Relaxed structures: P63/mmc CuS(0001) on R-3m GeSb2Te4(0001)

4 cells of CuS(0001) on 3 of GeSb2Te4(0001), with [2-1-10] along [10-10]; the film is strained by −1.8% and −1.8% in the plane and +0.9% along its normal. The learned potential PET-MAD placed the film on the substrate, for up to three pairs of terminations. DFT then relaxed up to 6 Å on each side of the interface, with the rest of the substrate held and the rest of the film rigid, and the same atoms of each slab alone.

The interface (24 Cu, 6 Ge, 24 S, 12 Sb and 24 Te atoms), relaxed in r2SCAN+rVV10:
90
Lattice="0 7.3783 0 -6.3898 -3.6891 0 0 0 56" pbc="T T F"
Te -6.388 -1.229 7.495
Te -2.128 -1.229 7.495
Te -4.258 2.46 7.495
Sb -6.384 1.232 9.194
Sb -2.124 1.232 9.194
Sb -4.254 4.921 9.194
Te -6.388 -3.687 11.204
Te -4.258 0.002 11.204
Te -2.129 3.691 11.204
Ge -2.13 -1.23 12.861
Ge -4.26 2.459 12.861
Ge 0 2.459 12.861
Te -4.26 -2.459 14.55
Te -2.13 1.23 14.55
Te 0 4.919 14.55
Sb -4.26 0 16.558
Sb 0 0 16.558
Sb -2.13 3.689 16.558
Te -2.13 -1.23 18.258
Te -4.26 2.459 18.258
Te 0 2.459 18.258
Te -4.26 -2.459 21.213
Te -2.13 1.23 21.213
Te 0 4.919 21.213
Sb -4.26 0 22.913
Sb 0 0 22.913
Sb -2.13 3.689 22.913
Te -2.13 -1.23 24.922
Te -4.26 2.459 24.922
Te 0 2.459 24.922
Ge -4.26 -2.459 26.611
Ge -2.13 1.23 26.611
Ge 0 4.919 26.611
Te -4.227 -0.022 28.3
Te -0.036 -0.019 28.302
Te -2.124 3.733 28.302
Sb -2.135 -1.225 30.163
Sb -4.261 2.461 30.309
Sb -0.003 2.462 30.332
Te -6.284 1.191 32.018
Te -2.14 1.336 32.021
Te -4.339 4.852 32.016
Cu -5.24 -3.025 34.475
Cu -5.373 0.672 34.472
Cu -2.119 2.398 34.475
Cu -2.112 -1.214 34.774
S -4.266 -1.144 35.122
S -0.976 0.614 35.125
S -4.245 2.473 35.083
S -1.1 4.262 35.125
S -4.25 -1.156 37.245
S -0.997 0.607 37.247
S -4.246 2.475 37.209
S -1.098 4.285 37.247
Cu -6.374 -1.213 37.977
Cu -3.132 0.668 37.964
Cu -6.368 2.416 37.964
Cu -3.235 4.344 37.964
Cu -5.292 -3.047 40.276
S -6.357 -1.202 40.276
Cu -2.097 -1.202 40.276
Cu -5.292 0.642 40.276
S -3.162 0.642 40.276
S -6.357 2.487 40.276
Cu -2.097 2.487 40.276
S -3.162 4.332 40.276
Cu -6.357 -1.202 42.604
Cu -3.162 0.642 42.604
Cu -6.357 2.487 42.604
Cu -3.162 4.332 42.604
S -4.228 -1.202 43.332
S -1.033 0.643 43.332
S -4.228 2.487 43.332
S -1.033 4.332 43.332
S -4.226 -1.209 45.423
S -1.031 0.635 45.423
S -4.226 2.48 45.423
S -1.031 4.325 45.423
Cu -5.29 -3.052 46.198
Cu -2.096 -1.208 46.198
Cu -5.29 0.637 46.198
Cu -2.096 2.481 46.198
S -5.301 -3.055 48.475
Cu -6.365 -1.21 48.503
S -2.106 -1.211 48.475
S -5.301 0.634 48.475
Cu -3.17 0.634 48.503
Cu -6.365 2.479 48.503
S -2.106 2.478 48.475
Cu -3.17 4.323 48.503

The strained slab of P63/mmc CuS(0001) alone (24 Cu and 24 S atoms), relaxed in r2SCAN+rVV10:
48
Lattice="0 7.3783 0 -6.3898 -3.6891 0 0 0 26.88" pbc="T T F"
Cu -5.307 0.622 6.606
Cu -2.112 2.467 6.606
Cu -5.307 4.312 6.606
Cu -2.112 6.156 6.606
S -4.242 -1.222 6.846
S -1.047 0.623 6.846
S -4.242 2.467 6.846
S -1.047 4.312 6.846
S -4.246 -1.228 9.015
S -1.052 0.617 9.015
S -4.246 2.462 9.015
S -1.052 4.306 9.015
Cu -6.375 -1.225 9.776
Cu -3.18 0.619 9.776
Cu -6.375 2.464 9.776
Cu -3.18 4.308 9.776
S -6.36 -1.215 12.06
Cu -5.295 0.63 12.061
S -3.166 0.63 12.06
S -6.36 2.474 12.06
Cu -2.101 2.474 12.061
Cu -5.295 4.319 12.061
S -3.166 4.319 12.06
Cu -2.101 6.163 12.061
Cu -6.361 -1.215 14.389
Cu -3.166 0.63 14.389
Cu -6.361 2.474 14.389
Cu -3.166 4.319 14.389
S -4.232 -1.214 15.117
S -1.037 0.63 15.117
S -4.232 2.475 15.117
S -1.037 4.319 15.117
S -4.23 -1.222 17.208
S -1.035 0.623 17.208
S -4.23 2.467 17.208
S -1.035 4.312 17.208
Cu -5.294 0.624 17.983
Cu -2.099 2.469 17.983
Cu -5.294 4.313 17.983
Cu -2.099 6.158 17.983
Cu -6.369 -1.223 20.287
S -5.304 0.621 20.26
Cu -3.174 0.622 20.287
Cu -6.369 2.466 20.287
S -2.11 2.466 20.26
S -5.304 4.31 20.26
Cu -3.174 4.311 20.287
S -2.11 6.155 20.26

The interface (24 Cu, 6 Ge, 24 S, 12 Sb and 24 Te atoms), relaxed in r2SCAN+rVV10:
90
Lattice="0 7.3783 0 -6.3898 -3.6891 0 0 0 56" pbc="T T F"
Te -6.388 -1.229 7.353
Te -2.128 -1.229 7.353
Te -4.258 2.46 7.353
Sb -6.384 1.232 9.052
Sb -2.124 1.232 9.052
Sb -4.254 4.921 9.052
Te -6.388 -3.687 11.062
Te -4.258 0.002 11.062
Te -2.129 3.691 11.062
Ge -2.13 -1.23 12.719
Ge -4.26 2.459 12.719
Ge 0 2.459 12.719
Te -4.26 -2.459 14.408
Te -2.13 1.23 14.408
Te 0 4.919 14.408
Sb -4.26 0 16.416
Sb 0 0 16.416
Sb -2.13 3.689 16.416
Te -2.13 -1.23 18.116
Te -4.26 2.459 18.116
Te 0 2.459 18.116
Te -4.26 -2.459 21.071
Te -2.13 1.23 21.071
Te 0 4.919 21.071
Sb -4.26 0 22.771
Sb 0 0 22.771
Sb -2.13 3.689 22.771
Te -2.13 -1.23 24.78
Te -4.26 2.459 24.78
Te 0 2.459 24.78
Ge -4.26 -2.459 26.469
Ge -2.13 1.23 26.469
Ge 0 4.919 26.469
Te -4.274 0.03 28.14
Te -6.362 3.692 28.118
Te -2.148 3.662 28.132
Sb -2.127 -1.224 30.145
Sb -4.233 2.439 30.095
Sb -0.008 2.456 30.163
Te -4.22 -2.378 31.846
Te -2.109 1.171 31.847
Te -0.066 4.905 31.854
Cu -4.053 -1.435 34.483
Cu -0.765 4.273 34.495
Cu -0.923 0.546 34.719
Cu -4.022 2.332 34.91
S -1.938 6.041 35.033
S -5.037 0.437 35.057
S -1.87 2.47 35.074
S -5.174 4.153 35.088
Cu -5.09 0.498 37.301
Cu -1.901 2.366 37.315
Cu -5.109 4.189 37.324
Cu -1.909 6.041 37.285
S -6.162 -1.337 38.069
S -2.959 0.515 38.066
S -6.168 2.339 38.067
S -2.978 4.205 38.069
S -6.169 -1.344 40.161
S -2.974 0.501 40.161
S -6.169 2.345 40.161
S -2.974 4.19 40.161
Cu -4.04 -1.343 40.89
Cu -0.845 0.502 40.89
Cu -4.04 2.346 40.89
Cu -0.845 4.191 40.89
S -4.041 -1.343 43.218
Cu -5.106 0.502 43.218
S -0.846 0.502 43.218
S -4.041 2.346 43.218
Cu -1.911 2.346 43.218
Cu -5.106 4.191 43.218
S -0.846 4.191 43.218
Cu -1.911 6.036 43.218
Cu -4.06 -1.341 45.526
Cu -0.865 0.504 45.526
Cu -4.06 2.348 45.526
Cu -0.865 4.193 45.526
S -6.188 -1.341 46.245
S -2.994 0.503 46.245
S -6.188 2.348 46.245
S -2.994 4.193 46.245
S -6.198 -1.366 48.431
S -3.004 0.478 48.431
S -6.198 2.323 48.431
S -3.004 4.167 48.431
Cu -5.134 0.48 48.684
Cu -1.939 2.324 48.684
Cu -5.134 4.169 48.684
Cu -1.939 6.013 48.684

The strained slab of P63/mmc CuS(0001) alone (24 Cu and 24 S atoms), relaxed in r2SCAN+rVV10:
48
Lattice="0 7.3783 0 -6.3898 -3.6891 0 0 0 26.88" pbc="T T F"
Cu -4.027 -1.334 6.608
S -5.092 0.511 6.625
Cu -0.831 0.51 6.606
Cu -4.027 2.353 6.606
S -1.897 2.355 6.625
S -5.09 4.2 6.625
Cu -0.834 4.199 6.611
S -1.897 6.045 6.625
Cu -5.089 0.514 8.898
Cu -1.895 2.358 8.898
Cu -5.089 4.203 8.898
Cu -1.895 6.048 8.898
S -6.154 -1.329 9.692
S -2.959 0.515 9.693
S -6.154 2.36 9.692
S -2.959 4.205 9.692
S -6.154 -1.328 11.78
S -2.96 0.516 11.78
S -6.154 2.361 11.78
S -2.96 4.205 11.78
Cu -4.025 -1.328 12.509
Cu -0.831 0.517 12.509
Cu -4.025 2.362 12.509
Cu -0.831 4.206 12.509
S -4.026 -1.328 14.837
Cu -5.091 0.517 14.837
S -0.831 0.517 14.837
S -4.026 2.361 14.837
Cu -1.896 2.362 14.837
Cu -5.091 4.206 14.837
S -0.831 4.206 14.837
Cu -1.896 6.051 14.837
Cu -4.045 -1.325 17.145
Cu -0.85 0.519 17.145
Cu -4.045 2.364 17.145
Cu -0.85 4.208 17.145
S -6.174 -1.326 17.864
S -2.979 0.519 17.864
S -6.174 2.363 17.864
S -2.979 4.208 17.864
S -6.184 -1.351 20.05
S -2.989 0.493 20.05
S -6.184 2.338 20.05
S -2.989 4.183 20.05
Cu -5.119 0.495 20.303
Cu -1.924 2.34 20.303
Cu -5.119 4.184 20.303
Cu -1.924 6.029 20.303
